Relaxed structures: Pmn21 Ag3AsS4(010) on C2/c LuNbO4(22-1)

1 cell of Ag3AsS4(010) on 1 of LuNbO4(22-1), with [001] along [1-10]; the film is strained by −2.3% and −4.1% in the plane and +3.6% along its normal. The learned potential PET-MAD placed the film on the substrate, for up to three pairs of terminations. DFT then relaxed up to 6 Å on each side of the interface, with the rest of the substrate held and the rest of the film rigid, and the same atoms of each slab alone.

The interface (24 Ag, 8 As, 14 Lu, 14 Nb, 56 O and 32 S atoms), relaxed in r2SCAN+rVV10:
148
Lattice="6.385 0 0 -0.1143 7.4363 0 0 0 64" pbc="T T F"
O 4.038 3.954 7.424
O 0.327 4.419 8.518
O 2.681 6.439 8.477
O 0.212 0.345 8.654
Nb 4.392 4.169 9.097
Nb 0.98 6.111 9.097
Lu 4.401 0.349 9.316
Lu 0.993 2.435 9.336
O 5.173 2.448 9.62
O 2.691 3.79 9.889
O 5.026 5.901 9.865
O 2.446 0.925 10.314
O 1.118 5.865 10.953
O 0.732 2.743 11.425
O 4.832 0.648 11.468
O 4.626 4.105 11.806
Nb 5.389 2.41 12.068
Lu 2.357 4.275 12.079
Lu 5.578 6.094 12.149
Nb 2.54 0.535 12.165
O 3.24 6.292 12.572
O 0.834 0.279 12.828
O 3.157 2.245 12.761
O 0.469 4.61 13.314
O 5.584 2.136 13.886
O 5.22 6.493 14.344
O 2.897 4.463 14.399
O 2.809 0.467 14.629
Lu 0.496 0.618 15.038
Nb 3.497 6.194 14.97
Lu 3.72 2.478 15.077
Nb 0.605 4.339 15.146
O 1.407 2.63 15.486
O 1.205 6.07 15.716
O 5.267 4.04 15.772
O 5.017 0.961 16.23
O 3.633 5.923 16.802
O 1.06 0.814 17.315
O 3.383 2.844 17.26
O 0.858 4.254 17.545
Nb 1.661 2.545 17.885
Lu 4.93 4.406 17.954
Lu 1.769 6.266 17.993
Nb 5.153 0.69 18.061
O 5.841 6.417 18.402
O 5.753 2.421 18.632
O 3.431 0.391 18.687
O 3.066 4.748 19.145
O 1.796 2.274 19.717
O 5.495 4.601 20.23
O 1.432 6.631 20.175
O 5.407 0.605 20.46
Nb 6.095 6.332 20.801
Lu 3.094 0.756 20.869
Lu 6.318 2.616 20.908
Nb 3.202 4.477 20.977
O 4.005 2.768 21.317
O 3.803 6.208 21.547
O 1.48 4.178 21.603
O 1.23 1.099 22.061
O 6.21 6.051 22.633
O 5.989 2.956 23.1
O 3.672 0.976 23.155
O 3.453 4.379 23.374
Nb 4.277 2.696 23.757
Lu 1.109 4.569 23.781
Nb 1.414 0.819 23.87
Lu 4.347 6.395 23.857
O 2.081 6.559 24.148
O 1.972 2.581 24.443
O 6.077 0.488 24.51
O 5.572 4.813 24.969
O 4.341 2.289 25.601
O 1.734 4.759 25.971
O 4.006 6.886 26.053
O 1.668 0.781 26.324
Lu 5.824 0.816 26.613
Lu 2.408 2.864 26.566
Nb 2.287 6.457 26.739
Nb 5.681 4.544 26.831
O 0.221 2.887 27.039
O 0.044 6.265 27.258
O 3.957 4.223 27.398
O 2.607 6.528 28.489
S 6.023 0.883 29.498
S 6.172 4.534 29.649
Ag 2.27 4.691 29.841
Ag 2.001 0.591 30.198
As 5.516 2.701 30.649
S 3.319 2.687 30.766
Ag 5.746 6.468 31.203
S 3.165 6.394 31.662
S 0.132 2.611 32.603
Ag 2.778 2.64 33.243
S 0.062 6.34 33.588
As 2.249 6.359 33.609
Ag 5.443 1.127 34.339
Ag 5.384 4.089 34.331
S 2.991 0.661 34.764
S 2.924 4.633 34.753
S 6.173 0.915 36.829
S 6.129 4.38 36.825
Ag 2.209 0.46 37.221
Ag 2.175 4.804 37.215
As 5.511 2.642 38
S 3.336 2.644 38.069
Ag 5.798 6.357 38.321
S 3.239 6.375 38.839
S 0.1 2.654 39.966
Ag 2.66 2.636 40.479
S 0.086 6.362 40.73
As 2.262 6.361 40.802
Ag 5.421 1.083 41.588
Ag 5.349 4.182 41.584
S 2.991 0.661 41.98
S 2.924 4.633 41.97
S 6.173 0.915 44.045
S 6.129 4.38 44.041
Ag 2.209 0.46 44.437
Ag 2.175 4.804 44.432
As 5.511 2.642 45.217
S 3.336 2.644 45.285
Ag 5.798 6.357 45.537
S 3.239 6.375 46.055
S 0.1 2.654 47.182
Ag 2.66 2.636 47.695
S 0.086 6.362 47.947
As 2.262 6.361 48.018
Ag 5.421 1.083 48.805
Ag 5.349 4.182 48.8
S 2.991 0.661 49.197
S 2.924 4.633 49.186
S 6.173 0.915 51.262
S 6.129 4.38 51.257
Ag 2.175 4.804 51.648
Ag 2.209 0.46 51.654
As 5.491 2.642 52.39
S 3.315 2.644 52.492
Ag 5.836 6.359 52.834
S 3.21 6.37 53.346
S 0.15 2.67 54.324
Ag 2.676 2.608 54.946
S 0.066 6.37 55.287
As 2.249 6.349 55.351
Ag 5.133 1.052 55.52
Ag 5.052 4.236 55.512
S 2.962 0.648 56.533
S 2.865 4.606 56.51

The strained slab of Pmn21 Ag3AsS4(010) alone (24 Ag, 8 As and 32 S atoms), relaxed in r2SCAN+rVV10:
64
Lattice="6.385 0 0 -0.1143 7.4363 0 0 0 40.32" pbc="T T F"
S 6.097 0.865 6.646
S 6.083 4.387 6.629
Ag 1.919 0.525 7.646
Ag 1.885 4.766 7.643
As 5.508 2.629 7.788
S 3.321 2.652 7.906
Ag 5.836 6.327 8.23
S 3.288 6.389 8.858
S 0.116 2.648 9.776
Ag 2.768 2.634 10.369
S 0.061 6.355 10.692
As 2.243 6.357 10.788
Ag 5.448 1.138 11.492
Ag 5.377 4.116 11.491
S 2.989 0.657 11.925
S 2.922 4.628 11.914
S 6.171 0.91 13.99
S 6.127 4.375 13.985
Ag 2.208 0.456 14.382
Ag 2.173 4.8 14.376
S 3.334 2.64 15.229
As 5.509 2.638 15.161
Ag 5.797 6.353 15.481
S 3.237 6.371 15.999
S 0.098 2.65 17.126
Ag 2.658 2.632 17.639
S 0.085 6.358 17.891
As 2.26 6.357 17.962
Ag 5.419 1.079 18.749
Ag 5.347 4.178 18.744
S 2.989 0.657 19.141
S 2.922 4.628 19.13
S 6.171 0.91 21.206
S 6.127 4.375 21.201
Ag 2.208 0.456 21.598
Ag 2.173 4.8 21.592
S 3.334 2.64 22.446
As 5.509 2.638 22.377
Ag 5.797 6.353 22.697
S 3.237 6.371 23.216
S 0.098 2.65 24.342
Ag 2.658 2.632 24.855
S 0.085 6.358 25.107
As 2.26 6.357 25.179
Ag 5.419 1.079 25.965
Ag 5.347 4.178 25.96
S 2.922 4.628 26.346
S 2.989 0.657 26.357
S 6.171 0.91 28.422
S 6.127 4.375 28.417
Ag 2.208 0.456 28.814
Ag 2.173 4.8 28.808
As 5.489 2.638 29.55
S 3.313 2.64 29.652
Ag 5.835 6.354 29.995
S 3.208 6.365 30.506
S 0.148 2.665 31.484
Ag 2.674 2.604 32.107
S 0.065 6.366 32.448
As 2.248 6.345 32.511
Ag 5.131 1.047 32.681
Ag 5.05 4.232 32.672
S 2.961 0.644 33.693
S 2.863 4.602 33.671
